Relaxed structures: P63/mmc Ti3SiC2(0001) on P63/mmc Ru(0001)

7 cells of Ti3SiC2(0001) on 9 of Ru(0001), with [41-50] along [11-20]; the film is strained by −0.2% and −0.2% in the plane and +0.2% along its normal. The learned potential PET-MAD placed the film on the substrate, for up to three pairs of terminations. DFT then relaxed up to 6 Å on each side of the interface, with the rest of the substrate held and the rest of the film rigid, and the same atoms of each slab alone.

The interface (28 C, 54 Ru, 14 Si and 42 Ti atoms), relaxed in r2SCAN+rVV10:
138
Lattice="8.0975 0 0 -4.0488 7.0126 0 0 0 43.2" pbc="T T F"
Ru 0.001 1.557 7.295
Ru 2.7 1.557 7.295
Ru 5.399 1.557 7.295
Ru -1.349 3.895 7.295
Ru 1.35 3.895 7.295
Ru 4.05 3.895 7.295
Ru -2.698 6.232 7.295
Ru 0.001 6.232 7.295
Ru 2.7 6.232 7.295
Ru 1.35 0.779 9.348
Ru 4.049 0.779 9.348
Ru 6.748 0.779 9.348
Ru 0 3.117 9.348
Ru 2.699 3.117 9.348
Ru 5.399 3.117 9.348
Ru -1.349 5.455 9.348
Ru 1.35 5.455 9.348
Ru 4.049 5.455 9.348
Ru -0.001 1.557 11.499
Ru 2.699 1.557 11.499
Ru 5.398 1.557 11.499
Ru -1.35 3.895 11.499
Ru 1.349 3.895 11.499
Ru 4.048 3.895 11.499
Ru -2.7 6.232 11.499
Ru -0.001 6.232 11.499
Ru 2.699 6.232 11.499
Ru 1.367 0.769 13.666
Ru 4.074 0.772 13.664
Ru 6.776 0.769 13.667
Ru 0.011 3.103 13.659
Ru 2.721 3.099 13.654
Ru 5.427 3.098 13.666
Ru -1.326 5.443 13.656
Ru 1.375 5.444 13.656
Ru 4.082 5.434 13.66
Ru 1.35 3.889 15.735
Ru 4.057 3.879 15.748
Ru 2.723 6.226 15.742
Ru 5.424 1.546 15.771
Ru 0.011 1.567 15.77
Ru 2.714 1.554 15.768
Ru -1.356 3.892 15.766
Ru -2.688 6.231 15.763
Ru 0.011 6.23 15.755
Ru 2.64 3.124 17.83
Ru 4.093 5.398 17.844
Ru 1.393 5.475 17.809
Ru 4.073 0.749 17.894
Ru 6.837 0.747 17.897
Ru 1.384 0.783 17.898
Ru 5.372 3.07 17.894
Ru -0.034 3.192 17.898
Ru -1.356 5.485 17.882
Ti 2.705 0.12 20.204
Ti 5.588 1.134 20.162
Ti 0.389 2.099 20.166
Ti 3.352 3.13 20.186
Ti -1.913 4.116 20.164
Ti 0.931 5.072 20.189
Ti 3.834 6.19 20.183
C 0.971 0.451 21.306
C 3.859 1.451 21.299
C -1.345 2.451 21.292
C 1.564 3.437 21.277
C 4.446 4.487 21.281
C -0.774 5.458 21.296
C 2.096 6.456 21.278
Ti 7.32 0.787 22.579
Ti 2.125 1.79 22.577
Ti 5.022 2.793 22.579
Ti -0.191 3.779 22.577
Ti 2.7 4.794 22.569
Ti -2.508 5.793 22.577
Ti 0.389 6.793 22.578
C 2.701 0.116 23.859
C 5.59 1.118 23.852
C 0.387 2.118 23.852
C 3.281 3.124 23.854
C -1.925 4.124 23.853
C 0.966 5.121 23.853
C 3.853 6.128 23.853
Ti 0.96 0.45 24.962
Ti 3.852 1.452 24.962
Ti -1.353 2.454 24.962
Ti 1.539 3.456 24.962
Ti 4.431 4.457 24.962
Ti -0.775 5.459 24.962
Ti 2.117 6.461 24.962
Si 7.322 0.784 26.989
Si 2.117 1.786 26.989
Si 5.009 2.788 26.989
Si -0.197 3.79 26.989
Si 2.695 4.791 26.989
Si -2.51 5.793 26.989
Si 0.382 6.795 26.989
Ti 0.96 0.45 29.016
Ti 3.852 1.452 29.016
Ti -1.353 2.454 29.016
Ti 1.539 3.456 29.016
Ti 4.431 4.457 29.016
Ti -0.775 5.459 29.016
Ti 2.117 6.461 29.016
C 2.695 0.116 30.127
C 5.587 1.118 30.127
C 0.382 2.12 30.127
C 3.274 3.122 30.127
C -1.932 4.124 30.127
C 0.96 5.125 30.127
C 3.852 6.127 30.127
Ti 7.321 0.784 31.415
Ti 2.115 1.786 31.415
Ti 5.007 2.788 31.415
Ti -0.198 3.79 31.415
Ti 2.694 4.791 31.415
Ti -2.512 5.793 31.415
Ti 0.38 6.795 31.415
C 0.96 0.449 32.691
C 3.852 1.451 32.691
C -1.353 2.453 32.691
C 1.539 3.455 32.691
C 4.43 4.456 32.691
C -0.775 5.458 32.691
C 2.117 6.46 32.691
Ti 2.694 0.116 33.811
Ti 5.586 1.118 33.811
Ti 0.381 2.119 33.811
Ti 3.273 3.121 33.811
Ti -1.933 4.123 33.811
Ti 0.959 5.125 33.811
Ti 3.851 6.127 33.811
Si 7.312 0.791 35.947
Si 2.106 1.793 35.947
Si 4.998 2.795 35.947
Si -0.207 3.796 35.947
Si 2.685 4.798 35.947
Si -2.521 5.8 35.947
Si 0.371 6.802 35.947

The strained slab of P63/mmc Ti3SiC2(0001) alone (28 C, 14 Si and 42 Ti atoms), relaxed in r2SCAN+rVV10:
84
Lattice="8.0975 0 0 -4.0488 7.0126 0 0 0 28.8" pbc="T T F"
Ti 2.704 0.138 6.547
Ti 5.596 1.139 6.547
Ti 0.39 2.141 6.547
Ti 3.282 3.143 6.547
Ti -1.923 4.145 6.547
Ti 0.969 5.147 6.547
Ti 3.861 6.148 6.547
C 0.962 0.471 7.584
C 3.854 1.473 7.584
C -1.352 2.475 7.584
C 1.54 3.476 7.584
C 4.432 4.478 7.584
C -0.774 5.48 7.584
C 2.118 6.482 7.584
Ti 7.324 0.806 8.913
Ti 2.119 1.808 8.913
Ti 5.011 2.809 8.913
Ti -0.195 3.811 8.913
Ti 2.697 4.813 8.913
Ti -2.508 5.815 8.913
Ti 0.384 6.817 8.913
C 2.699 0.136 10.178
C 5.591 1.138 10.178
C 0.385 2.14 10.178
C 3.277 3.142 10.178
C -1.929 4.143 10.178
C 0.963 5.145 10.178
C 3.855 6.147 10.178
Ti 0.961 0.468 11.279
Ti 3.853 1.47 11.279
Ti -1.352 2.472 11.279
Ti 1.54 3.474 11.279
Ti 4.432 4.476 11.279
Ti -0.774 5.477 11.279
Ti 2.118 6.479 11.279
Si 7.324 0.802 13.306
Si 2.118 1.804 13.306
Si 5.01 2.806 13.306
Si -0.196 3.808 13.306
Si 2.696 4.81 13.306
Si -2.509 5.811 13.306
Si 0.383 6.813 13.306
Ti 0.961 0.468 15.334
Ti 3.853 1.47 15.334
Ti -1.352 2.472 15.334
Ti 1.54 3.474 15.334
Ti 4.432 4.476 15.334
Ti -0.774 5.477 15.334
Ti 2.118 6.479 15.334
C 2.696 0.135 16.444
C 5.588 1.136 16.444
C 0.383 2.138 16.444
C 3.275 3.14 16.444
C -1.931 4.142 16.444
C 0.961 5.144 16.444
C 3.853 6.145 16.444
Ti 7.322 0.802 17.733
Ti 2.117 1.804 17.733
Ti 5.009 2.806 17.733
Ti -0.197 3.808 17.733
Ti 2.695 4.81 17.733
Ti -2.511 5.811 17.733
Ti 0.381 6.813 17.733
C 0.961 0.467 19.009
C 3.853 1.469 19.009
C -1.352 2.471 19.009
C 1.54 3.473 19.009
C 4.431 4.475 19.009
C -0.774 5.476 19.009
C 2.118 6.478 19.009
Ti 2.695 0.134 20.129
Ti 5.587 1.136 20.129
Ti 0.382 2.138 20.129
Ti 3.274 3.139 20.129
Ti -1.932 4.141 20.129
Ti 0.96 5.143 20.129
Ti 3.852 6.145 20.129
Si 7.313 0.809 22.265
Si 2.107 1.811 22.265
Si 4.999 2.813 22.265
Si -0.206 3.815 22.265
Si 2.686 4.816 22.265
Si -2.52 5.818 22.265
Si 0.372 6.82 22.265

The interface (28 C, 54 Ru, 14 Si and 42 Ti atoms), relaxed in r2SCAN+rVV10:
138
Lattice="8.0975 0 0 -4.0488 7.0126 0 0 0 43.2" pbc="T T F"
Ru 0.001 1.557 7.535
Ru 2.7 1.557 7.535
Ru 5.399 1.557 7.535
Ru -1.349 3.895 7.535
Ru 1.35 3.895 7.535
Ru 4.05 3.895 7.535
Ru -2.698 6.232 7.535
Ru 0.001 6.232 7.535
Ru 2.7 6.232 7.535
Ru 1.35 0.779 9.587
Ru 4.049 0.779 9.587
Ru 6.748 0.779 9.587
Ru 0 3.117 9.587
Ru 2.699 3.117 9.587
Ru 5.399 3.117 9.587
Ru -1.349 5.455 9.587
Ru 1.35 5.455 9.587
Ru 4.049 5.455 9.587
Ru -0.001 1.557 11.739
Ru 2.699 1.557 11.739
Ru 5.398 1.557 11.739
Ru -1.35 3.895 11.739
Ru 1.349 3.895 11.739
Ru 4.048 3.895 11.739
Ru -2.7 6.232 11.739
Ru -0.001 6.232 11.739
Ru 2.699 6.232 11.739
Ru 1.364 0.771 13.885
Ru 4.081 0.765 13.881
Ru 6.781 0.762 13.888
Ru 0.02 3.107 13.89
Ru 2.714 3.107 13.877
Ru 5.415 3.099 13.895
Ru -1.333 5.43 13.882
Ru 1.378 5.441 13.878
Ru 4.065 5.433 13.878
Ru 5.436 1.55 15.991
Ru -0.004 1.573 15.999
Ru 2.716 1.56 15.958
Ru -1.352 3.866 15.993
Ru 1.341 3.897 16.011
Ru 4.057 3.869 16.011
Ru -2.701 6.222 15.965
Ru 0.01 6.217 15.962
Ru 2.727 6.232 16.013
Ru 4.04 0.735 18.036
Ru 1.415 0.762 18.033
Ru -1.35 5.479 18.046
Ru 2.678 3.091 18.081
Ru 4.093 5.418 18.09
Ru 1.365 5.47 18.064
Ru 6.817 0.746 18.246
Ru 0.004 3.152 18.247
Ru 5.362 3.071 18.258
Si 5.268 1.289 20.025
Si 0.313 1.537 20.024
Si 3.887 3.788 20.04
Si -1.5 4.139 20.034
Si 1.343 4.083 20.035
Si 2.868 6.138 20.035
Si -1.331 7.008 19.956
Ti 2.107 1.665 22.117
Ti -2.491 5.651 22.118
Ti 0.403 6.693 22.117
Ti 7.275 0.654 22.17
Ti 5.04 2.722 22.168
Ti -0.151 3.623 22.169
Ti 2.701 4.67 22.194
C 0.973 0.328 23.207
C 3.864 1.331 23.21
C -0.763 5.338 23.208
C -1.342 2.332 23.258
C 1.562 3.31 23.279
C 4.457 4.359 23.277
C 2.101 6.341 23.279
Ti 5.591 0.998 24.533
Ti 0.399 1.992 24.535
Ti 3.289 2.998 24.531
Ti -1.915 4.011 24.536
Ti 0.967 5.005 24.532
Ti 3.867 6.01 24.532
Ti -1.341 7.009 24.512
C 7.335 0.664 25.806
C 2.13 1.666 25.806
C 5.022 2.668 25.806
C -0.184 3.669 25.806
C 2.708 4.671 25.806
C -2.497 5.673 25.806
C 0.394 6.675 25.806
Ti 0.973 0.33 26.917
Ti 3.865 1.332 26.917
Ti -1.341 2.334 26.917
Ti 1.551 3.335 26.917
Ti 4.443 4.337 26.917
Ti -0.762 5.339 26.917
Ti 2.13 6.341 26.917
Si 5.6 0.998 28.944
Si 0.394 2 28.944
Si 3.286 3.002 28.944
Si -1.919 4.003 28.944
Si 0.973 5.005 28.944
Si 3.865 6.007 28.944
Si -1.341 7.009 28.944
Ti 0.973 0.33 30.971
Ti 3.865 1.332 30.971
Ti -1.341 2.334 30.971
Ti 1.551 3.335 30.971
Ti 4.443 4.337 30.971
Ti -0.762 5.339 30.971
Ti 2.13 6.341 30.971
C 7.337 0.664 32.072
C 2.131 1.666 32.072
C 5.023 2.667 32.072
C -0.183 3.669 32.072
C 2.709 4.671 32.072
C -2.496 5.673 32.072
C 0.396 6.675 32.072
Ti 5.6 0.996 33.35
Ti 0.394 1.998 33.35
Ti 3.286 3 33.35
Ti -1.919 4.002 33.35
Ti 0.972 5.004 33.35
Ti 3.864 6.005 33.35
Ti -1.341 7.007 33.35
C 0.973 0.328 34.663
C 3.865 1.33 34.663
C -1.34 2.332 34.663
C 1.552 3.333 34.663
C 4.444 4.335 34.663
C -0.762 5.337 34.663
C 2.13 6.339 34.663
Ti 7.334 0.661 35.715
Ti 2.129 1.663 35.715
Ti 5.021 2.664 35.715
Ti -0.185 3.666 35.715
Ti 2.707 4.668 35.715
Ti -2.498 5.67 35.715
Ti 0.394 6.671 35.715

The strained slab of P63/mmc Ti3SiC2(0001) alone (28 C, 14 Si and 42 Ti atoms), relaxed in r2SCAN+rVV10:
84
Lattice="8.0975 0 0 -4.0488 7.0126 0 0 0 30.24" pbc="T T F"
Si -1.019 5.502 7.06
Si 1.145 4.799 7.353
Si 2.861 6.373 7.446
Si 3.038 0.81 7.485
Si 5.414 1.244 7.468
Si 1.252 2.469 7.547
Si 5.87 3.649 7.634
Ti 7.292 0.693 9.626
Ti -0.182 3.679 9.579
Ti 2.665 4.656 9.617
Ti -2.507 5.632 9.557
Ti 0.398 6.681 9.565
Ti 4.997 2.654 9.712
Ti 2.118 1.663 9.759
C 0.945 0.307 10.683
C -1.353 2.344 10.727
C 4.422 4.353 10.711
C -0.79 5.344 10.674
C 2.121 6.341 10.717
C 3.861 1.304 10.778
C 1.529 3.354 10.761
Ti 5.588 0.985 12.021
Ti 0.364 2.008 12.026
Ti 3.272 3.01 12.037
Ti -1.927 4.014 12.008
Ti 0.953 5.013 12.001
Ti 3.848 6.007 11.993
Ti -1.354 6.99 12.013
C 7.32 0.665 13.287
C 2.115 1.667 13.287
C 5.007 2.668 13.287
C -0.199 3.67 13.287
C 2.693 4.672 13.287
C -2.512 5.674 13.287
C 0.38 6.676 13.287
Ti 0.958 0.331 14.398
Ti 3.85 1.333 14.398
Ti 6.742 2.334 14.398
Ti 1.536 3.336 14.398
Ti 4.428 4.338 14.398
Ti -0.777 5.34 14.398
Ti 2.115 6.342 14.398
Si 5.585 0.999 16.425
Si 0.38 2.001 16.425
Si 3.272 3.002 16.425
Si -1.934 4.004 16.425
Si 0.958 5.006 16.425
Si 3.85 6.008 16.425
Si -1.355 7.01 16.425
Ti 0.958 0.331 18.452
Ti 3.85 1.333 18.452
Ti 6.742 2.334 18.452
Ti 1.536 3.336 18.452
Ti 4.428 4.338 18.452
Ti -0.777 5.34 18.452
Ti 2.115 6.342 18.452
C 7.322 0.665 19.553
C 2.116 1.667 19.553
C 5.008 2.668 19.553
C -0.197 3.67 19.553
C 2.695 4.672 19.553
C -2.511 5.674 19.553
C 0.381 6.676 19.553
Ti 5.585 0.997 20.831
Ti 0.379 1.999 20.831
Ti 3.271 3.001 20.831
Ti -1.934 4.003 20.831
Ti 0.958 5.005 20.831
Ti 3.85 6.006 20.831
Ti -1.356 7.008 20.831
C 0.959 0.329 22.144
C 3.851 1.331 22.144
C 6.742 2.333 22.144
C 1.537 3.334 22.144
C 4.429 4.336 22.144
C -0.777 5.338 22.144
C 2.115 6.34 22.144
Ti 7.32 0.662 23.196
Ti 2.114 1.663 23.196
Ti 5.006 2.665 23.196
Ti -0.199 3.667 23.196
Ti 2.693 4.669 23.196
Ti -2.513 5.671 23.196
Ti 0.379 6.672 23.196
